Relaxed structures from a DFT study of O2 adsorbed on Ru(0001) precovered with 1.9 (EtCp) per nm²

They can include metastable forms and reference structures, such as a clean host or a free molecule. Learned potentials proposed many of the starting structures, and made any amorphous part.

A slab (C21H27O2Ru100), relaxed in rev-vdW-DF2 with the first 50 atoms held:
150
Lattice="13.5531 0 0 -6.7765 11.7373 0 0 0 25" pbc="T T F"
Ru 0 1.565 6
Ru 2.711 1.565 6
Ru 5.421 1.565 6
Ru 8.132 1.565 6
Ru 10.842 1.565 6
Ru -1.355 3.912 6
Ru 1.355 3.912 6
Ru 4.066 3.912 6
Ru 6.777 3.912 6
Ru 9.487 3.912 6
Ru -2.711 6.26 6
Ru 0 6.26 6
Ru 2.711 6.26 6
Ru 5.421 6.26 6
Ru 8.132 6.26 6
Ru -4.066 8.607 6
Ru -1.355 8.607 6
Ru 1.355 8.607 6
Ru 4.066 8.607 6
Ru 6.776 8.607 6
Ru -5.421 10.955 6
Ru -2.711 10.955 6
Ru 0 10.955 6
Ru 2.711 10.955 6
Ru 5.421 10.955 6
Ru 1.355 0.782 8.138
Ru 4.066 0.782 8.138
Ru 6.777 0.782 8.138
Ru 9.487 0.782 8.138
Ru 12.198 0.782 8.138
Ru 0 3.13 8.138
Ru 2.711 3.13 8.138
Ru 5.421 3.13 8.138
Ru 8.132 3.13 8.138
Ru 10.843 3.13 8.138
Ru -1.355 5.477 8.138
Ru 1.355 5.477 8.138
Ru 4.066 5.477 8.138
Ru 6.777 5.477 8.138
Ru 9.487 5.477 8.138
Ru -2.711 7.825 8.138
Ru 0 7.825 8.138
Ru 2.711 7.825 8.138
Ru 5.421 7.825 8.138
Ru 8.132 7.825 8.138
Ru -4.066 10.172 8.138
Ru -1.355 10.172 8.138
Ru 1.355 10.172 8.138
Ru 4.066 10.172 8.138
Ru 6.777 10.172 8.138
Ru 10.854 1.567 10.247
Ru -0.007 1.564 10.273
Ru 2.703 1.563 10.274
Ru 5.417 1.56 10.283
Ru 8.136 1.564 10.269
Ru -1.366 3.91 10.273
Ru 1.361 3.911 10.27
Ru 4.063 3.917 10.264
Ru 6.779 3.913 10.277
Ru 9.489 3.912 10.259
Ru -2.715 6.265 10.272
Ru 0.002 6.283 10.28
Ru 2.705 6.267 10.259
Ru 5.425 6.265 10.26
Ru 8.124 6.254 10.274
Ru -4.067 8.62 10.293
Ru -1.344 8.594 10.271
Ru 1.327 8.597 10.287
Ru 4.073 8.613 10.269
Ru 6.768 8.606 10.268
Ru 5.414 10.948 10.264
Ru -5.426 10.954 10.274
Ru -2.717 10.955 10.263
Ru 0.001 10.954 10.268
Ru 2.709 10.952 10.275
Ru 1.308 0.819 12.34
Ru 6.791 0.797 12.311
Ru 12.212 0.763 12.32
Ru 2.737 3.127 12.322
Ru 5.4 3.123 12.305
Ru 4.034 5.467 12.334
Ru 9.511 5.5 12.319
Ru -2.724 7.781 12.316
Ru 8.163 7.808 12.316
Ru 2.702 7.853 12.332
Ru 1.373 10.174 12.313
Ru 4.08 10.187 12.319
Ru 6.743 10.18 12.322
Ru 4.065 0.794 12.357
Ru 9.484 0.751 12.38
Ru 8.115 3.124 12.411
Ru 10.812 3.121 12.391
Ru 0.014 3.177 12.379
Ru -1.341 5.439 12.383
Ru 1.326 5.405 12.369
Ru 6.752 5.493 12.407
Ru 5.431 7.848 12.394
Ru -4.086 10.165 12.38
Ru -1.37 10.193 12.396
Ru 0.011 7.858 12.552
O 0.014 4.705 13.743
H 1.128 1.025 14.344
O 0.051 7.781 14.296
H 2.387 7.96 14.281
C 4.18 0.403 14.498
C 8.94 1.026 14.469
C 10.301 1.519 14.46
C 8.055 2.212 14.47
C 10.32 2.986 14.534
C 8.892 3.389 14.477
C 5.772 5.109 14.473
C 4.374 5.569 14.469
C 6.634 6.259 14.523
C -2.166 9.819 14.514
C -3.622 10.022 14.547
C -1.541 11.107 14.498
C 4.406 7.027 14.551
C 5.776 7.461 14.553
C -3.874 11.436 14.576
H 11.144 0.913 14.799
H 8.663 0.085 14.948
H 7.056 2.185 14.912
H 6.053 4.125 14.853
H 8.576 4.334 14.923
H -1.672 8.914 14.874
H 4.064 9.834 14.88
H 7.055 10.415 14.867
H -0.538 11.29 14.887
H 4.314 1.353 15.023
H 3.584 5.006 14.975
H 7.634 6.261 14.961
C 3.232 7.823 15.037
H 6.098 8.392 15.019
H -4.3 9.286 14.981
C 1.649 0.345 15.095
H -0.52 2.586 15.127
H -2.029 4.685 15.132
C 11.214 3.709 15.537
C 3.552 9.19 15.622
C -6.167 11.122 15.653
H 2.684 7.202 15.771
H 1.945 1.089 15.859
H 2.625 9.697 15.926
C -1.109 2.929 15.992
H 6.496 11.667 15.998
H 10.588 3.93 16.424
H 4.206 9.1 16.505
H -5.764 10.541 16.497
H 12.164 2.054 16.599
H -0.454 3.57 16.598

A slab (C21H27O2Ru100), relaxed in rev-vdW-DF2 with the first 50 atoms held:
150
Lattice="13.5531 0 0 -6.7765 11.7373 0 0 0 25" pbc="T T F"
Ru 0 1.565 6
Ru 2.711 1.565 6
Ru 5.421 1.565 6
Ru 8.132 1.565 6
Ru 10.842 1.565 6
Ru -1.355 3.912 6
Ru 1.355 3.912 6
Ru 4.066 3.912 6
Ru 6.777 3.912 6
Ru 9.487 3.912 6
Ru -2.711 6.26 6
Ru 0 6.26 6
Ru 2.711 6.26 6
Ru 5.421 6.26 6
Ru 8.132 6.26 6
Ru -4.066 8.607 6
Ru -1.355 8.607 6
Ru 1.355 8.607 6
Ru 4.066 8.607 6
Ru 6.776 8.607 6
Ru -5.421 10.955 6
Ru -2.711 10.955 6
Ru 0 10.955 6
Ru 2.711 10.955 6
Ru 5.421 10.955 6
Ru 1.355 0.782 8.138
Ru 4.066 0.782 8.138
Ru 6.777 0.782 8.138
Ru 9.487 0.782 8.138
Ru 12.198 0.782 8.138
Ru 0 3.13 8.138
Ru 2.711 3.13 8.138
Ru 5.421 3.13 8.138
Ru 8.132 3.13 8.138
Ru 10.843 3.13 8.138
Ru -1.355 5.477 8.138
Ru 1.355 5.477 8.138
Ru 4.066 5.477 8.138
Ru 6.777 5.477 8.138
Ru 9.487 5.477 8.138
Ru -2.711 7.825 8.138
Ru 0 7.825 8.138
Ru 2.711 7.825 8.138
Ru 5.421 7.825 8.138
Ru 8.132 7.825 8.138
Ru -4.066 10.172 8.138
Ru -1.355 10.172 8.138
Ru 1.355 10.172 8.138
Ru 4.066 10.172 8.138
Ru 6.777 10.172 8.138
Ru 0.004 6.264 10.246
Ru -0.009 1.557 10.259
Ru 2.713 1.564 10.274
Ru 5.424 1.563 10.265
Ru 8.133 1.569 10.283
Ru 10.849 1.556 10.272
Ru -1.357 3.91 10.282
Ru 1.363 3.917 10.275
Ru 4.072 3.918 10.29
Ru 6.783 3.91 10.263
Ru 9.479 3.918 10.277
Ru -2.714 6.253 10.282
Ru 2.708 6.254 10.279
Ru 5.424 6.259 10.263
Ru 8.133 6.256 10.264
Ru -4.066 8.6 10.287
Ru -1.355 8.607 10.278
Ru 1.347 8.614 10.283
Ru 4.073 8.614 10.274
Ru 6.77 8.597 10.282
Ru -5.424 10.956 10.28
Ru -2.706 10.957 10.254
Ru 0 10.958 10.262
Ru 2.713 10.958 10.271
Ru 5.413 10.953 10.256
Ru 9.506 0.776 12.324
Ru -0.02 3.098 12.343
Ru 2.741 3.132 12.33
Ru 5.425 3.112 12.315
Ru 8.165 3.139 12.326
Ru 10.792 3.145 12.319
Ru 9.509 5.464 12.339
Ru -2.745 7.805 12.321
Ru 8.172 7.819 12.322
Ru 2.711 7.855 12.334
Ru -4.092 10.143 12.316
Ru 1.373 10.183 12.319
Ru 4.041 10.208 12.323
Ru 6.774 10.152 12.313
Ru 1.359 0.763 12.352
Ru 4.09 0.771 12.361
Ru 6.814 0.795 12.414
Ru -1.333 5.464 12.373
Ru 1.298 5.467 12.37
Ru 4.057 5.457 12.359
Ru 6.779 5.466 12.429
Ru -0.006 7.821 12.362
Ru 5.431 7.843 12.366
Ru -1.354 10.152 12.42
Ru 12.194 0.76 12.463
O -0.024 5.707 14.034
O -0.064 7.195 14.237
H 2.317 7.907 14.216
C 1.119 2.08 14.414
C 6.896 0.053 14.505
C 4.549 0.429 14.462
C 0.978 0.639 14.482
C 5.875 1.069 14.48
C -0.196 2.699 14.468
C 5.927 5.192 14.518
C 4.482 5.505 14.501
C 6.654 6.429 14.518
C 4.354 6.954 14.533
C 5.679 7.535 14.515
C -0.565 10.481 14.512
C -1.986 10.704 14.532
C 13.085 0.361 14.551
C 12.363 1.605 14.578
H 2.037 2.612 14.696
H -3.957 9.813 14.73
H 7.883 0.203 14.946
H 6.028 2.079 14.864
H 10.55 2.709 14.949
H -0.352 3.67 14.948
H 7.663 6.542 14.917
H -0.112 9.572 14.919
H 3.738 0.876 15.049
H 6.323 4.273 14.952
H 3.751 4.875 15.015
C 3.11 7.652 15.005
H 5.904 8.495 14.983
H -2.61 8.719 15.046
H 5.913 11.176 14.982
H -5.066 11.729 14.962
H 10.392 0.957 15.13
H 3.838 9.7 15.122
C -2.949 9.758 15.204
C 11.07 1.806 15.329
H 2.518 6.936 15.602
C 3.349 8.95 15.769
H 2.391 9.377 16.101
H 3.98 8.779 16.654
C -3.086 10.039 16.708
C 11.308 1.95 16.84
H -3.464 11.055 16.897
H -1.594 2.809 17.058
H 11.789 1.048 17.248
H -3.78 9.325 17.174
H -2.109 9.944 17.207
H 10.356 2.102 17.37

A slab (C21H27O2Ru100), relaxed in rev-vdW-DF2 with the first 50 atoms held:
150
Lattice="13.5531 0 0 -6.7765 11.7373 0 0 0 25" pbc="T T F"
Ru 0 1.565 6
Ru 2.711 1.565 6
Ru 5.421 1.565 6
Ru 8.132 1.565 6
Ru 10.842 1.565 6
Ru -1.355 3.912 6
Ru 1.355 3.912 6
Ru 4.066 3.912 6
Ru 6.777 3.912 6
Ru 9.487 3.912 6
Ru -2.711 6.26 6
Ru 0 6.26 6
Ru 2.711 6.26 6
Ru 5.421 6.26 6
Ru 8.132 6.26 6
Ru -4.066 8.607 6
Ru -1.355 8.607 6
Ru 1.355 8.607 6
Ru 4.066 8.607 6
Ru 6.776 8.607 6
Ru -5.421 10.955 6
Ru -2.711 10.955 6
Ru 0 10.955 6
Ru 2.711 10.955 6
Ru 5.421 10.955 6
Ru 1.355 0.782 8.138
Ru 4.066 0.782 8.138
Ru 6.777 0.782 8.138
Ru 9.487 0.782 8.138
Ru 12.198 0.782 8.138
Ru 0 3.13 8.138
Ru 2.711 3.13 8.138
Ru 5.421 3.13 8.138
Ru 8.132 3.13 8.138
Ru 10.843 3.13 8.138
Ru -1.355 5.477 8.138
Ru 1.355 5.477 8.138
Ru 4.066 5.477 8.138
Ru 6.777 5.477 8.138
Ru 9.487 5.477 8.138
Ru -2.711 7.825 8.138
Ru 0 7.825 8.138
Ru 2.711 7.825 8.138
Ru 5.421 7.825 8.138
Ru 8.132 7.825 8.138
Ru -4.066 10.172 8.138
Ru -1.355 10.172 8.138
Ru 1.355 10.172 8.138
Ru 4.066 10.172 8.138
Ru 6.777 10.172 8.138
Ru -0.004 1.565 10.265
Ru 2.699 1.556 10.278
Ru 5.425 1.566 10.259
Ru 8.133 1.572 10.273
Ru 10.845 1.573 10.278
Ru -1.352 3.907 10.259
Ru 1.352 3.909 10.269
Ru 4.065 3.916 10.26
Ru 6.77 3.917 10.264
Ru 9.496 3.913 10.267
Ru -2.712 6.254 10.264
Ru 0.004 6.267 10.278
Ru 2.721 6.265 10.254
Ru 5.421 6.261 10.267
Ru 8.135 6.262 10.278
Ru -4.069 8.623 10.275
Ru -1.354 8.618 10.264
Ru 1.359 8.615 10.267
Ru 4.072 8.609 10.268
Ru 6.775 8.608 10.283
Ru -5.422 10.96 10.279
Ru -2.718 10.952 10.261
Ru 0.009 10.959 10.27
Ru 2.712 10.956 10.289
Ru 5.416 10.954 10.283
Ru 4.068 0.811 12.34
Ru 6.807 0.784 12.321
Ru 9.483 0.751 12.323
Ru 12.201 0.787 12.324
Ru 2.745 3.132 12.317
Ru 5.41 3.135 12.305
Ru 6.764 5.468 12.318
Ru -2.656 7.768 12.338
Ru 8.149 7.838 12.322
Ru 1.346 10.172 12.324
Ru 4.061 10.2 12.332
Ru 6.769 10.175 12.327
Ru 1.306 0.809 12.351
Ru 8.114 3.13 12.42
Ru 10.813 3.1 12.398
Ru -0.004 3.177 12.377
Ru 1.351 5.409 12.357
Ru 4.051 5.47 12.367
Ru 9.459 5.475 12.358
Ru 2.682 7.842 12.398
Ru 5.436 7.837 12.425
Ru -0.058 7.874 12.371
Ru -4.063 10.159 12.408
Ru -1.356 10.207 12.398
Ru -1.265 5.533 12.488
O 0.092 4.627 13.775
O -1.347 7.136 13.78
H 1.108 0.951 14.381
C 4.129 0.532 14.479
C 8.74 2.834 14.534
C 10.214 2.946 14.53
C 8.204 4.168 14.489
C 10.535 4.346 14.512
C 9.311 5.151 14.502
C 3.993 5.935 14.489
C 5.178 6.829 14.459
C 2.83 6.856 14.486
C 3.282 8.216 14.516
C 4.757 8.207 14.511
C -1.973 10.01 14.529
C -1.499 11.36 14.472
H 2.691 3.308 14.572
C -3.449 10.062 14.572
C -3.847 11.439 14.584
H -2.058 4.744 14.846
H 1.844 6.55 14.842
H 7.195 10.211 14.765
H -0.497 11.668 14.786
H 7.208 4.414 14.864
H 6.137 6.498 14.866
H 8.392 7.053 14.942
H 2.698 9.037 14.934
H -1.405 9.163 14.913
H 4.183 1.508 14.966
H 8.216 1.983 14.971
H 10.861 2.196 14.988
H 5.343 8.998 14.98
H -4.045 9.264 15.014
C 1.63 0.244 15.107
H -3.408 6.994 15.187
H 4.936 4.167 15.262
C 9.217 6.417 15.329
C 2.812 3.878 15.525
C 4.038 4.777 15.478
C -6.152 10.941 15.574
H 1.875 4.433 15.667
H 6.448 11.414 15.848
H 1.867 0.944 15.93
H 2.905 3.136 16.332
H -5.771 10.38 16.442
H 4.193 5.209 16.489
C 8.998 6.136 16.823
H 8.058 5.59 16.997
H 9.82 5.527 17.23
H 8.955 7.075 17.396

A slab (C21H27O2Ru100), relaxed in rev-vdW-DF2 with the first 50 atoms held:
150
Lattice="13.5531 0 0 -6.7765 11.7373 0 0 0 25" pbc="T T F"
Ru 0 1.565 6
Ru 2.711 1.565 6
Ru 5.421 1.565 6
Ru 8.132 1.565 6
Ru 10.842 1.565 6
Ru -1.355 3.912 6
Ru 1.355 3.912 6
Ru 4.066 3.912 6
Ru 6.777 3.912 6
Ru 9.487 3.912 6
Ru -2.711 6.26 6
Ru 0 6.26 6
Ru 2.711 6.26 6
Ru 5.421 6.26 6
Ru 8.132 6.26 6
Ru -4.066 8.607 6
Ru -1.355 8.607 6
Ru 1.355 8.607 6
Ru 4.066 8.607 6
Ru 6.776 8.607 6
Ru -5.421 10.955 6
Ru -2.711 10.955 6
Ru 0 10.955 6
Ru 2.711 10.955 6
Ru 5.421 10.955 6
Ru 1.355 0.782 8.138
Ru 4.066 0.782 8.138
Ru 6.777 0.782 8.138
Ru 9.487 0.782 8.138
Ru 12.198 0.782 8.138
Ru 0 3.13 8.138
Ru 2.711 3.13 8.138
Ru 5.421 3.13 8.138
Ru 8.132 3.13 8.138
Ru 10.843 3.13 8.138
Ru -1.355 5.477 8.138
Ru 1.355 5.477 8.138
Ru 4.066 5.477 8.138
Ru 6.777 5.477 8.138
Ru 9.487 5.477 8.138
Ru -2.711 7.825 8.138
Ru 0 7.825 8.138
Ru 2.711 7.825 8.138
Ru 5.421 7.825 8.138
Ru 8.132 7.825 8.138
Ru -4.066 10.172 8.138
Ru -1.355 10.172 8.138
Ru 1.355 10.172 8.138
Ru 4.066 10.172 8.138
Ru 6.777 10.172 8.138
Ru -2.712 10.957 10.25
Ru -0.002 1.561 10.273
Ru 2.709 1.56 10.255
Ru 5.424 1.568 10.253
Ru 8.134 1.568 10.272
Ru 10.836 1.569 10.274
Ru -1.357 3.916 10.263
Ru 1.35 3.91 10.276
Ru 4.064 3.915 10.283
Ru 6.778 3.913 10.269
Ru 9.488 3.917 10.268
Ru -2.709 6.255 10.263
Ru 0.006 6.263 10.274
Ru 2.712 6.27 10.263
Ru 5.423 6.261 10.283
Ru 8.131 6.259 10.275
Ru -4.072 8.607 10.274
Ru -1.359 8.604 10.272
Ru 1.358 8.61 10.258
Ru 4.072 8.604 10.253
Ru 6.776 8.606 10.275
Ru 5.417 10.946 10.28
Ru -5.416 10.956 10.283
Ru 0 10.951 10.283
Ru 2.702 10.954 10.28
Ru 6.778 0.767 12.319
Ru 9.467 0.776 12.321
Ru 12.2 0.809 12.311
Ru 2.755 3.133 12.323
Ru 5.402 3.143 12.318
Ru 4.056 5.43 12.319
Ru 6.75 5.47 12.322
Ru 8.149 7.806 12.317
Ru -1.333 10.194 12.318
Ru 1.302 10.177 12.335
Ru 4.054 10.185 12.349
Ru 6.792 10.166 12.316
Ru 1.331 0.779 12.413
Ru 4.081 0.788 12.368
Ru 8.123 3.13 12.434
Ru 10.814 3.103 12.364
Ru -0.033 3.184 12.371
Ru 1.379 5.397 12.391
Ru 9.447 5.475 12.389
Ru -2.667 7.769 12.358
Ru 2.697 7.798 12.352
Ru 5.414 7.815 12.431
Ru -0.067 7.879 12.39
Ru -4.069 10.151 12.406
Ru -1.255 5.533 12.501
O 0.11 4.619 13.78
O -1.359 7.172 13.787
C 2.303 1.109 14.444
C 2.904 9.19 14.412
C 1.359 0.02 14.503
C 3.688 0.578 14.486
C 8.939 2.796 14.532
C 10.37 3.156 14.492
C 8.166 4.005 14.533
C 10.427 4.607 14.504
C 9.094 5.167 14.537
C 4.618 7.594 14.538
C 3.151 7.765 14.484
C 5.22 8.901 14.511
C 4.16 9.932 14.485
C -4.644 10.495 14.509
C -3.246 10.844 14.462
H 6.578 0.756 14.633
H 1.946 9.642 14.702
H 2.076 2.106 14.836
H -2.249 5.164 14.837
H -2.463 10.17 14.822
H 11.861 0.097 14.918
H 8.578 1.849 14.933
H 7.154 4.071 14.939
H 7.839 6.869 14.937
H 6.213 9.106 14.918
H 0.383 0.112 14.981
H 11.133 2.557 14.997
H 5.087 6.72 14.991
H 2.458 7.072 14.965
H -5.006 9.579 14.98
H 10.109 0.062 15.09
H -3.976 7.163 15.137
H 4.691 2.318 15.233
C 8.78 6.424 15.322
C 4.247 11.21 15.288
C 4.628 1.243 15.483
C 6.028 0.658 15.594
H -0.757 11.323 15.845
H 6.612 1.185 16.364
H 4.144 1.186 16.48
C 8.65 6.157 16.829
C 4.398 10.966 16.795
H 7.84 5.442 17.04
H 5.327 10.42 17.019
H 9.584 5.738 17.232
H 3.557 10.37 17.181
H 11.2 0.181 17.346
H 8.431 7.088 17.373
